Relaxed structures from a DFT study of an O vacancy near the interface of Al2O3 on Al0.25Ga0.75N(0001)

They can include metastable forms and reference structures, such as a clean host or a free molecule. Learned potentials proposed many of the starting structures, and made any amorphous part.

A periodic cell (Al71Ga56H4N75O78, charge +1, net moment 1 μB), relaxed in HSE06:
284
Lattice="11.4785 0 0 -0.4415 11.47 0 -0.3357 -0.4538 23.5157" pbc="T T T"
N 3.497 0.889 0.031
N 5.587 3.177 0.035
N 2.547 3.981 0.097
N 10.97 4.783 0.141
N 7.867 5.49 0.08
N 0.808 10.076 0.082
N 0.367 1.673 0.213
N 8.747 2.393 0.175
N 4.719 6.289 0.202
N 6.929 8.591 0.185
N 3.958 9.335 0.245
N 6.545 0.164 0.321
N 1.747 7.074 0.283
N 10.053 7.834 0.329
N 9.123 10.915 0.326
Al 5.188 1.454 0.742
Ga 2.182 2.179 0.744
Ga 7.373 3.717 0.704
Ga 10.493 2.996 0.781
Ga 4.327 4.468 0.769
Ga 1.246 5.247 0.812
Ga 9.588 5.996 0.83
Ga 6.551 6.761 0.782
Al 3.498 7.575 0.847
Ga 2.572 10.613 0.775
Ga 10.96 11.33 0.819
Al 8.295 0.711 0.892
Ga 0.363 8.338 0.87
Ga 8.676 9.086 0.901
Al 5.675 9.834 0.864
N 5.174 1.393 2.673
N 2.157 2.167 2.707
N 10.521 2.965 2.723
N 7.4 3.722 2.691
N 4.318 4.486 2.721
N 6.526 6.795 2.734
N 3.403 7.56 2.732
N 5.663 9.888 2.747
N 2.556 10.666 2.725
N 8.245 0.678 2.766
N 1.25 5.296 2.759
N 9.618 6.009 2.775
N 0.397 8.3 2.803
N 8.729 9.085 2.815
N 10.951 11.366 2.757
Al 6.506 0.179 3.342
Al 3.446 0.928 3.343
Ga 5.64 3.192 3.326
Ga 0.368 1.691 3.366
Ga 8.737 2.47 3.361
Ga 2.555 3.973 3.354
Ga 10.958 4.744 3.39
Ga 7.834 5.501 3.363
Ga 4.756 6.282 3.352
Al 1.689 7.04 3.38
Ga 10.071 7.803 3.391
Ga 6.956 8.575 3.407
Ga 3.873 9.362 3.353
Ga 0.812 10.111 3.403
Ga 9.166 10.883 3.399
N 6.52 0.176 5.24
N 3.405 0.895 5.256
N 0.314 1.718 5.318
N 8.781 2.474 5.316
N 5.643 3.213 5.279
N 2.545 3.973 5.301
N 10.929 4.705 5.345
N 7.81 5.542 5.312
N 4.794 6.311 5.308
N 1.668 7.032 5.276
N 10.036 7.836 5.337
N 3.84 9.383 5.299
N 0.827 10.124 5.344
N 9.173 10.835 5.347
N 6.988 8.559 5.355
Ga 8.284 0.677 5.922
Ga 5.176 1.427 5.901
Ga 2.098 2.189 5.947
Al 10.503 2.955 5.946
Ga 7.413 3.732 5.917
Ga 4.32 4.505 5.893
Ga 9.604 6.024 5.921
Al 6.529 6.803 5.91
Ga 3.431 7.579 5.918
Ga 0.349 8.324 5.937
Al 8.734 9.082 5.931
Ga 5.632 9.866 5.914
Al 2.553 10.628 5.924
Ga 11.39 -0.086 5.962
Ga 1.224 5.252 5.952
N 4.266 4.496 7.832
N 6.527 6.805 7.797
N 8.75 9.096 7.825
N 2.567 10.606 7.822
N -0.058 -0.053 7.917
N 8.281 0.704 7.879
N 5.159 1.447 7.851
N 2.057 2.227 7.924
N 10.493 2.904 7.856
N 7.43 3.701 7.868
N 1.248 5.227 7.926
N 9.613 6.013 7.86
N 3.431 7.621 7.872
N 0.347 8.316 7.885
N 5.582 9.875 7.861
Al 8.74 2.449 8.45
Ga 5.621 3.237 8.439
Ga 4.754 6.296 8.417
Ga 6.958 8.616 8.431
Ga 6.498 0.192 8.496
Ga 3.396 0.919 8.501
Al 0.325 1.688 8.532
Al 2.568 3.972 8.475
Ga 10.901 4.719 8.494
Ga 7.837 5.523 8.462
Ga 1.676 7.054 8.504
Ga 10.056 7.793 8.499
Al 3.854 9.378 8.468
Ga 0.81 10.095 8.53
Ga 9.192 10.885 8.488
N 8.757 2.472 10.332
N 4.76 6.275 10.341
N 5.589 3.275 10.378
N 2.64 3.986 10.387
N 7.803 5.538 10.411
N 10.058 7.762 10.448
N 6.932 8.695 10.366
N 3.848 9.416 10.37
N 9.21 10.884 10.432
N 6.455 0.206 10.459
N 3.367 0.891 10.471
N 0.293 1.683 10.485
N 10.863 4.7 10.464
N 1.685 7.032 10.481
N 0.853 10.049 10.496
Ga 7.39 3.72 10.91
Ga 1.219 5.205 10.875
Ga 6.498 6.866 10.949
Ga 8.277 0.687 11.041
Ga 5.12 1.515 11.021
Ga 2.082 2.227 11.031
Al 10.437 2.933 11.011
Al 4.367 4.56 10.994
Ga 3.487 7.598 10.965
Ga 8.741 9.109 10.981
Al 5.592 9.907 10.975
Ga 0.334 8.264 11.138
Al 2.55 10.609 11.11
Ga -0.067 -0.185 11.161
Ga 9.529 6.014 11.161
H 8.327 0.708 12.578
O 7.307 3.383 12.748
O 1.107 4.996 12.71
O 6.587 7.34 12.718
O 5.342 9.899 12.721
O 4.732 2.016 12.847
O 10.379 2.981 12.841
O 4.684 4.743 12.779
O 3.86 7.482 12.773
O 9.051 8.97 12.807
O 2.595 10.828 12.923
O 1.884 2.419 12.956
O 8.983 6.123 12.999
O 0.228 7.893 13.048
O -0.244 10.7 12.963
Al 8.143 7.661 13.541
Al 5.667 3.38 13.634
Al 0.514 3.517 13.566
Al 8.728 2.867 13.733
Al 5.317 8.278 13.682
Al 3.967 6.048 13.799
Al 0.817 6.383 13.775
Al 4.178 10.706 13.812
Al 10.553 9.2 13.918
Al 3.318 2.135 13.976
Al 1.11 11.171 14.173
O 8.618 1.284 14.584
O -0.4 5.478 14.64
O 2.387 6.158 14.654
O 6.943 8.559 14.749
O 5.456 0.412 14.832
Al 9.303 5.725 14.781
O 0.337 0.863 14.908
O 4.136 3.454 14.902
O 5.089 6.773 14.912
O 4.24 9.291 14.852
O 9.021 3.966 15.041
O 9.535 7.627 14.986
O 2.991 0.744 15.063
O 6.679 2.915 15.087
O 0.73 9.701 15.147
O 9.448 10.197 15.094
Al 10.086 0.447 15.184
O 0.788 3.421 15.3
Al 6.979 1.091 15.422
O 7.505 5.846 15.56
Al 7.981 9.546 15.826
Al 6.493 7.238 16.001
Al 7.494 4.131 16.183
Al 0.434 2.003 16.329
Al -0.139 4.784 16.311
Al 4.428 0.756 16.386
Al 2.346 6.333 16.425
O 7.238 11.025 16.383
Al 4.016 9.005 16.535
Al 4.319 3.803 16.638
O 10.27 1.313 16.695
O 2.496 8.091 16.716
O 9.734 5.711 16.834
Al 0.981 9.116 16.776
O 0.755 6.111 16.946
Al 9.615 7.492 16.891
O 6.094 1.332 17.039
O 7.964 8.198 16.989
O 5.292 7.932 17.222
O 3.738 2.238 17.297
O 5.918 4.369 17.252
O 3.263 5.1 17.312
O 10.802 8.768 17.301
O 3.919 10.631 17.289
O -0.135 3.377 17.506
O 8.509 3.698 17.661
Al 7.141 0.295 17.915
Al 9.614 2.367 17.932
O 1.576 9.76 18.393
Al 9.089 5.252 18.547
O 8.497 1.088 18.627
O 9.72 7.142 18.88
Al 5.072 7.57 18.947
Al 10.26 9.155 18.986
Al 3.506 2.286 19.08
Al 5.946 4.565 19.056
O 5.877 10.709 19.075
Al 1.527 -0.202 19.216
O 2.149 3.508 19.232
Al 2.926 5.21 19.231
O 8.687 10.021 19.236
Al 4.047 10.537 19.178
O -0.626 10.904 19.163
Al 0.287 3.377 19.322
O 4.668 5.897 19.307
O 3.737 8.701 19.277
O 3.276 0.506 19.365
O 10.612 2.026 19.421
O 10.664 4.841 19.427
O 1.689 6.53 19.39
Al 9.846 0.369 19.556
O 4.953 3.178 19.618
O 7.564 5.128 19.584
Al 1.947 8.321 19.551
Al -0.187 6.555 19.681
Al 7.095 9.617 19.723
O 6.493 8.021 19.806
O 0.123 8.406 19.971
O 1.576 -0.389 21.069
O 3.935 10.543 21.149
O 0.547 3.539 21.199
O 3.08 5 21.155
O 9.327 0.525 21.289
O 6.759 1.963 21.271
O 3.413 2.162 21.321
O 10.797 6.254 21.444
O 2.049 8.558 21.363
Al 5.318 2.865 21.514
O 8.961 3.757 21.481
O 5.831 4.692 21.463
Al 7.619 5.05 21.54
O 7.227 9.685 21.494
Al 3.158 0.349 21.623
O 8.017 6.846 21.611
O 4.824 7.556 21.595
O 10.024 9.178 21.628
Al 2.244 3.539 21.732
Al 0.467 9.464 21.668
Al 8.373 2.027 21.804
Al 10.605 4.451 21.764
Al 6.627 7.995 21.758
Al 4.482 5.807 21.853
Al 3.673 8.919 21.895
Al 9.629 7.441 22.021
Al 8.75 10.387 22.023
H 0.015 1.199 22.71
H 6.252 -0.301 22.814
H 1.379 6.647 22.78

A periodic cell (Al71Ga56H4N75O78), relaxed in HSE06:
284
Lattice="11.4785 0 0 -0.4415 11.47 0 -0.3357 -0.4538 23.5157" pbc="T T T"
N 3.493 0.902 0.003
N 5.584 3.189 0.048
N 2.542 3.999 0.104
N 10.963 4.797 0.117
N 7.858 5.501 0.086
N 0.8 10.101 0.062
N 0.36 1.687 0.206
N 8.738 2.403 0.173
N 4.712 6.299 0.213
N 6.92 8.596 0.191
N 3.945 9.341 0.249
N 6.538 0.171 0.321
N 1.74 7.088 0.28
N 10.047 7.848 0.329
N 9.113 10.923 0.332
Al 5.175 1.462 0.726
Ga 2.184 2.184 0.722
Ga 7.365 3.725 0.7
Ga 10.488 3.012 0.763
Ga 4.321 4.476 0.771
Ga 1.233 5.259 0.799
Ga 9.586 6.005 0.815
Ga 6.544 6.767 0.785
Al 3.489 7.585 0.848
Ga 2.564 10.636 0.752
Ga 10.955 11.344 0.809
Al 8.286 0.721 0.888
Ga 0.36 8.362 0.851
Ga 8.668 9.094 0.9
Al 5.664 9.842 0.86
N 5.168 1.398 2.67
N 2.153 2.174 2.698
N 10.517 2.974 2.714
N 7.397 3.728 2.694
N 4.314 4.493 2.727
N 6.522 6.801 2.74
N 3.398 7.566 2.735
N 5.657 9.894 2.747
N 2.55 10.675 2.716
N 8.239 0.685 2.765
N 1.243 5.305 2.754
N 9.615 6.016 2.769
N 0.393 8.311 2.794
N 8.723 9.091 2.817
N 10.946 11.374 2.753
Al 6.499 0.185 3.338
Al 3.441 0.935 3.335
Ga 5.636 3.196 3.321
Ga 2.548 3.978 3.345
Ga 3.865 9.371 3.346
Ga 0.365 1.699 3.356
Ga 8.735 2.477 3.356
Ga 10.953 4.75 3.383
Ga 7.832 5.506 3.359
Ga 4.751 6.288 3.352
Al 1.682 7.048 3.373
Ga 10.069 7.809 3.383
Ga 6.95 8.582 3.405
Ga 0.808 10.119 3.395
Ga 9.162 10.89 3.394
N 6.517 0.179 5.239
N 3.402 0.898 5.253
N 0.311 1.721 5.313
N 8.78 2.476 5.315
N 5.641 3.214 5.279
N 2.542 3.976 5.297
N 10.927 4.707 5.342
N 7.809 5.544 5.313
N 4.792 6.314 5.31
N 1.664 7.035 5.273
N 10.034 7.838 5.334
N 3.837 9.387 5.297
N 0.824 10.127 5.341
N 9.17 10.838 5.346
N 6.985 8.562 5.357
Ga 8.283 0.679 5.923
Ga 5.173 1.429 5.9
Ga 2.095 2.192 5.944
Al 10.502 2.957 5.945
Ga 7.412 3.733 5.916
Ga 4.317 4.506 5.89
Ga 1.222 5.253 5.95
Ga 9.603 6.025 5.921
Al 6.527 6.805 5.91
Ga 3.427 7.582 5.915
Ga 0.346 8.326 5.935
Al 8.732 9.084 5.93
Ga 5.629 9.868 5.913
Al 2.55 10.632 5.922
Ga 11.387 -0.082 5.96
N 4.266 4.493 7.831
N 6.529 6.803 7.798
N 8.75 9.094 7.825
N 2.566 10.605 7.822
N -0.059 -0.055 7.918
N 8.28 0.703 7.882
N 5.156 1.444 7.851
N 2.055 2.225 7.922
N 10.495 2.902 7.856
N 7.432 3.698 7.869
N 1.249 5.224 7.925
N 9.615 6.009 7.862
N 3.431 7.62 7.87
N 0.347 8.312 7.883
N 5.582 9.874 7.861
Ga 5.621 3.234 8.44
Ga 4.755 6.294 8.416
Ga 6.958 8.615 8.436
Ga 6.497 0.191 8.501
Ga 3.392 0.919 8.508
Al 0.326 1.686 8.539
Al 8.743 2.447 8.455
Al 2.568 3.967 8.479
Ga 10.904 4.715 8.502
Ga 7.839 5.52 8.466
Ga 1.676 7.05 8.507
Ga 10.056 7.79 8.504
Al 3.854 9.377 8.469
Ga 0.809 10.091 8.532
Ga 9.191 10.882 8.494
N 8.766 2.469 10.337
N 4.764 6.27 10.339
N 5.593 3.267 10.377
N 2.645 3.976 10.389
N 7.807 5.531 10.415
N 6.934 8.692 10.371
N 3.85 9.411 10.368
N 9.209 10.875 10.44
N 6.455 0.203 10.464
N 3.361 0.888 10.477
N 0.295 1.676 10.489
N 10.87 4.693 10.472
N 1.689 7.022 10.482
N 10.059 7.754 10.451
N 0.852 10.037 10.495
Ga 7.394 3.712 10.918
Ga 1.227 5.194 10.891
Ga 8.279 0.685 11.048
Ga 5.115 1.511 11.03
Al 10.447 2.927 11.036
Al 4.372 4.555 10.994
Ga 6.501 6.86 10.956
Ga 3.491 7.592 10.969
Ga 8.743 9.099 10.998
Al 5.592 9.903 10.985
Ga 2.076 2.225 11.061
Ga 0.336 8.251 11.147
Al 2.549 10.6 11.113
Ga -0.065 -0.194 11.17
Ga 9.534 6.004 11.172
H 8.332 0.716 12.585
O 7.309 3.354 12.749
O 1.142 4.972 12.72
O 6.603 7.331 12.722
O 5.338 9.895 12.728
O 4.716 2.016 12.848
O 4.704 4.744 12.77
O 3.876 7.474 12.772
O 9.065 8.94 12.818
O 10.382 2.966 12.86
O 2.592 10.8 12.917
O 1.864 2.414 12.978
O 9.002 6.093 13.008
O 0.23 7.856 13.047
O -0.242 10.686 12.961
Al 5.667 3.369 13.639
Al 8.161 7.628 13.559
Al 8.732 2.835 13.741
Al 0.493 3.535 13.66
Al 5.33 8.275 13.691
Al 3.978 6.04 13.801
Al 0.823 6.351 13.784
Al 4.168 10.707 13.828
Al 10.568 9.182 13.94
Al 3.301 2.143 13.989
Al 1.109 11.154 14.179
O 8.636 1.262 14.606
O -0.37 5.336 14.604
O 2.398 6.161 14.653
O 5.483 0.402 14.827
Al 9.331 5.685 14.801
O 6.962 8.544 14.752
O 4.132 3.479 14.884
O 5.101 6.765 14.912
O 4.245 9.284 14.86
O 3.032 0.711 15.036
O 0.366 0.802 14.975
O 9.009 3.936 15.046
O 9.59 7.583 14.986
O 6.673 2.903 15.089
O 0.725 9.654 15.118
O 9.453 10.181 15.103
Al 10.115 0.438 15.232
Al 6.997 1.076 15.433
O 0.823 3.319 15.389
O 7.516 5.837 15.541
Al 7.991 9.533 15.84
Al 6.505 7.225 16.007
Al 7.494 4.123 16.183
Al -0.109 4.698 16.327
Al 4.447 0.756 16.384
Al 2.34 6.344 16.424
O 7.237 11 16.396
Al 0.549 1.85 16.527
Al 4.015 9.011 16.548
Al 4.321 3.83 16.622
O 10.275 1.277 16.749
O 2.488 8.099 16.722
O 9.75 5.67 16.811
Al 0.975 9.14 16.774
O 0.741 6.09 16.894
Al 9.641 7.455 16.901
O 6.11 1.324 17.04
O 7.981 8.16 16.975
O 5.918 4.397 17.238
O 5.297 7.932 17.22
O 3.769 2.259 17.259
O 3.267 5.121 17.305
O 10.798 8.764 17.297
O 3.93 10.639 17.288
O -0.179 3.364 17.56
O 8.491 3.693 17.67
Al 7.141 0.279 17.922
Al 9.611 2.368 17.946
O 1.55 9.817 18.365
O 8.473 1.089 18.641
Al 9.101 5.233 18.554
O 9.723 7.091 18.851
Al 5.056 7.583 18.946
Al 1.461 -0.004 18.983
Al 3.488 2.299 19.028
Al 5.937 4.577 19.045
Al 10.263 9.199 18.97
O 5.877 10.699 19.081
O 2.159 3.552 19.24
Al 2.917 5.239 19.235
O 8.661 10.002 19.218
Al 4.051 10.557 19.192
O -0.663 10.906 19.193
Al 0.295 3.329 19.339
O 4.66 5.911 19.307
O 3.723 8.72 19.258
O 3.388 0.541 19.421
O 1.681 6.568 19.363
O 10.541 2.048 19.482
O 10.665 4.825 19.49
Al 1.92 8.381 19.524
Al 9.822 0.378 19.568
O 4.935 3.201 19.6
O 7.555 5.129 19.587
Al -0.186 6.565 19.684
Al 7.084 9.609 19.731
O 6.477 8.015 19.815
O 0.099 8.418 19.949
O 1.566 -0.328 21.01
O 0.553 3.52 21.215
O 3.055 5.042 21.169
O 3.955 10.534 21.168
O 9.288 0.521 21.299
O 6.737 1.98 21.277
O 2.029 8.596 21.343
O 3.431 2.207 21.358
Al 3.154 0.368 21.532
Al 5.287 2.875 21.498
O 8.941 3.768 21.488
O 5.814 4.704 21.472
Al 7.605 5.058 21.534
O 10.804 6.279 21.451
O 7.217 9.68 21.502
O 8.015 6.854 21.616
O 4.809 7.566 21.604
O 10.014 9.197 21.628
Al 0.464 9.546 21.615
Al 2.248 3.557 21.732
Al 10.599 4.462 21.711
Al 8.356 2.037 21.795
Al 6.614 7.995 21.761
Al 4.469 5.821 21.86
Al 3.652 8.929 21.894
Al 9.631 7.461 22.017
Al 8.736 10.389 22.028
H 0.019 1.209 22.702
H 6.237 -0.299 22.813
H 1.374 6.664 22.777

A periodic cell (Al71Ga56H4N75O78), relaxed in HSE06:
284
Lattice="11.4785 0 0 -0.4415 11.47 0 -0.3357 -0.4538 23.5157" pbc="T T T"
N 5.593 3.196 0.043
N 3.517 0.919 0.076
N 2.553 3.994 0.102
N 10.971 4.8 0.12
N 7.865 5.508 0.078
N 0.373 1.684 0.233
N 8.749 2.409 0.176
N 4.716 6.31 0.198
N 6.924 8.608 0.178
N 3.944 9.355 0.228
N 0.809 10.08 0.168
N 6.549 0.181 0.323
N 1.742 7.087 0.283
N 10.051 7.847 0.331
N 9.128 10.931 0.337
Ga 7.377 3.733 0.697
Al 5.195 1.474 0.751
Ga 2.189 2.189 0.754
Ga 10.502 3.011 0.764
Ga 4.33 4.485 0.765
Ga 1.244 5.257 0.799
Ga 9.591 6.007 0.815
Ga 6.549 6.777 0.773
Al 3.491 7.595 0.838
Al 5.665 9.85 0.849
Ga 2.575 10.643 0.792
Ga 10.965 11.347 0.846
Al 8.298 0.725 0.891
Ga 0.359 8.344 0.888
Ga 8.674 9.1 0.897
N 5.182 1.406 2.687
N 2.159 2.179 2.722
N 10.524 2.976 2.717
N 7.403 3.732 2.691
N 4.321 4.498 2.723
N 6.526 6.805 2.73
N 3.402 7.571 2.728
N 5.661 9.898 2.74
N 2.561 10.677 2.746
N 8.246 0.687 2.768
N 1.25 5.305 2.755
N 9.619 6.016 2.769
N 0.394 8.302 2.822
N 8.727 9.093 2.815
N 10.949 11.377 2.783
Al 6.507 0.187 3.341
Al 3.451 0.94 3.348
Ga 5.645 3.204 3.326
Ga 4.756 6.293 3.347
Ga 0.369 1.704 3.37
Ga 8.741 2.481 3.356
Ga 2.557 3.983 3.353
Ga 10.958 4.752 3.384
Ga 7.836 5.51 3.356
Al 1.69 7.045 3.38
Ga 10.067 7.808 3.391
Ga 6.953 8.585 3.4
Ga 3.875 9.37 3.354
Ga 0.814 10.117 3.407
Ga 9.163 10.89 3.402
N 6.522 0.178 5.242
N 3.408 0.899 5.262
N 0.314 1.723 5.323
N 8.783 2.478 5.315
N 5.646 3.217 5.281
N 2.547 3.978 5.302
N 10.93 4.708 5.343
N 7.811 5.545 5.31
N 4.796 6.315 5.306
N 1.671 7.032 5.278
N 10.033 7.837 5.339
N 3.844 9.385 5.303
N 6.987 8.562 5.353
N 0.828 10.125 5.351
N 9.171 10.837 5.353
Ga 8.285 0.681 5.924
Ga 5.179 1.43 5.901
Ga 2.099 2.193 5.947
Al 10.504 2.959 5.947
Ga 7.415 3.735 5.917
Ga 4.322 4.509 5.891
Ga 9.604 6.025 5.921
Al 6.53 6.806 5.908
Ga 3.433 7.58 5.918
Ga 0.349 8.324 5.934
Al 8.732 9.082 5.932
Ga 5.634 9.868 5.915
Al 2.555 10.631 5.923
Ga 11.39 -0.083 5.961
Ga 1.225 5.253 5.953
N 4.268 4.494 7.83
N 6.529 6.802 7.797
N 8.748 9.091 7.826
N 2.57 10.603 7.822
N -0.059 -0.057 7.916
N 8.281 0.703 7.881
N 5.159 1.444 7.851
N 2.057 2.224 7.922
N 10.494 2.901 7.856
N 7.432 3.699 7.869
N 1.249 5.222 7.926
N 9.614 6.007 7.861
N 3.434 7.618 7.871
N 0.346 8.308 7.881
N 5.585 9.873 7.862
Ga 5.622 3.233 8.439
Ga 4.756 6.292 8.419
Ga 6.957 8.613 8.438
Ga 6.498 0.189 8.499
Ga 3.395 0.917 8.504
Al 0.326 1.684 8.534
Al 8.743 2.446 8.454
Al 2.571 3.966 8.475
Ga 10.902 4.715 8.5
Ga 7.838 5.52 8.467
Ga 1.678 7.049 8.504
Ga 10.056 7.788 8.501
Al 3.856 9.375 8.467
Ga 0.811 10.087 8.524
Ga 9.191 10.879 8.488
N 8.763 2.465 10.335
N 4.762 6.266 10.341
N 5.591 3.264 10.376
N 2.646 3.972 10.382
N 7.803 5.529 10.415
N 10.056 7.75 10.446
N 6.928 8.689 10.373
N 3.851 9.408 10.365
N 9.205 10.869 10.43
N 6.454 0.201 10.46
N 3.362 0.883 10.472
N 0.294 1.672 10.482
N 10.866 4.691 10.467
N 1.69 7.02 10.476
N 0.853 10.032 10.483
Ga 7.391 3.709 10.915
Ga 1.226 5.19 10.874
Ga 8.278 0.679 11.042
Ga 5.114 1.507 11.026
Al 10.445 2.923 11.026
Al 4.37 4.55 10.992
Ga 6.497 6.858 10.96
Ga 3.489 7.591 10.966
Ga 8.739 9.094 10.992
Al 5.589 9.904 10.986
Ga 2.076 2.22 11.051
Ga 0.334 8.247 11.138
Al 2.547 10.596 11.101
Ga -0.068 -0.201 11.151
Ga 9.532 6.002 11.172
H 8.333 0.693 12.577
O 7.299 3.344 12.743
O 1.145 4.961 12.697
O 6.587 7.33 12.728
O 5.326 9.911 12.728
O 4.714 2.001 12.848
O 10.379 2.962 12.848
O 4.705 4.735 12.772
O 3.875 7.482 12.769
O 9.048 8.928 12.811
O -0.254 10.654 12.93
O 2.579 10.792 12.905
O 1.867 2.41 12.962
O 8.988 6.085 13.005
O 0.219 7.832 13.031
Al 5.662 3.356 13.64
Al 0.494 3.531 13.636
Al 8.148 7.62 13.563
Al 8.728 2.838 13.725
Al 5.321 8.293 13.693
Al 3.99 6.044 13.787
Al 0.827 6.335 13.764
Al 4.155 10.73 13.832
Al 10.551 9.163 13.923
Al 3.294 2.134 13.984
Al 1.097 11.125 14.14
O 8.624 1.261 14.58
O -0.37 5.32 14.575
O 2.406 6.13 14.624
O 5.494 0.406 14.838
Al 9.333 5.682 14.8
O 6.948 8.552 14.752
O 0.357 0.798 14.9
O 4.13 3.456 14.891
O 5.087 6.776 14.92
O 4.239 9.303 14.86
O 3.045 0.69 15.021
O 8.991 3.936 15.028
O 9.563 7.58 14.979
O 6.665 2.905 15.093
O 0.703 9.614 15.068
O 9.444 10.184 15.081
Al 10.11 0.44 15.185
Al 7.006 1.081 15.436
O 0.845 3.319 15.358
O 7.505 5.844 15.559
Al 7.987 9.539 15.831
Al 6.492 7.236 16.015
Al 7.492 4.125 16.179
Al -0.095 4.707 16.304
Al 4.464 0.763 16.386
Al 0.565 1.838 16.449
Al 2.372 6.318 16.392
O 7.253 11.012 16.407
Al 4.016 9.021 16.547
Al 4.329 3.812 16.628
O 10.281 1.305 16.686
O 2.516 8.068 16.671
Al 0.959 9.017 16.688
O 9.764 5.651 16.764
O 0.753 6.123 16.837
Al 9.599 7.435 16.92
O 6.127 1.336 17.048
O 7.957 8.178 16.98
O 5.918 4.389 17.248
O 5.286 7.944 17.234
O 3.782 2.25 17.285
O 3.265 5.1 17.305
O 10.766 8.753 17.25
O 3.939 10.649 17.297
O -0.139 3.372 17.536
O 8.504 3.686 17.66
Al 7.165 0.302 17.934
Al 9.648 2.375 17.915
O 1.513 9.779 18.235
Al 1.494 0.063 18.47
Al 9.099 5.221 18.54
O 8.527 1.087 18.637
O 9.68 7.014 18.802
Al 10.37 9.322 18.903
Al 5.041 7.61 18.963
Al 3.503 2.294 19.069
Al 5.936 4.583 19.053
O 5.893 10.718 19.093
O -0.544 11.01 19.125
O 2.16 3.529 19.231
Al 2.911 5.241 19.23
O 8.753 10.034 19.248
Al 4.027 10.587 19.2
O 3.208 0.518 19.307
Al 0.3 3.378 19.33
O 4.656 5.924 19.308
O 1.673 6.565 19.348
O 3.69 8.748 19.268
O 10.598 2.066 19.448
O 10.667 4.823 19.474
Al 1.874 8.395 19.507
Al 9.896 0.414 19.578
O 4.952 3.191 19.617
O 7.556 5.117 19.586
Al -0.22 6.574 19.653
Al 7.141 9.629 19.712
O 6.48 8.051 19.808
O 0.067 8.4 19.864
O 3.893 10.59 21.143
O 0.561 3.546 21.209
O 3.064 5.029 21.156
O 9.338 0.544 21.3
O 6.759 1.979 21.279
O 3.425 2.178 21.324
O 1.984 8.622 21.33
O 1.476 -0.268 21.351
O 10.8 6.286 21.432
Al 5.309 2.873 21.508
O 8.954 3.775 21.486
O 5.82 4.714 21.467
Al 7.616 5.07 21.525
O 7.27 9.692 21.487
Al 3.069 0.373 21.641
O 8.024 6.871 21.606
O 4.799 7.591 21.581
Al 2.252 3.549 21.731
Al 10.608 4.474 21.718
Al 6.624 8.019 21.747
O 10.075 9.213 21.668
Al 8.377 2.045 21.8
Al 4.473 5.834 21.843
Al 0.475 9.602 21.755
Al 3.624 8.955 21.866
Al 9.645 7.475 22.017
Al 8.782 10.406 22.03
H 0.069 1.163 22.731
H 6.248 -0.271 22.815
H 1.356 6.67 22.781
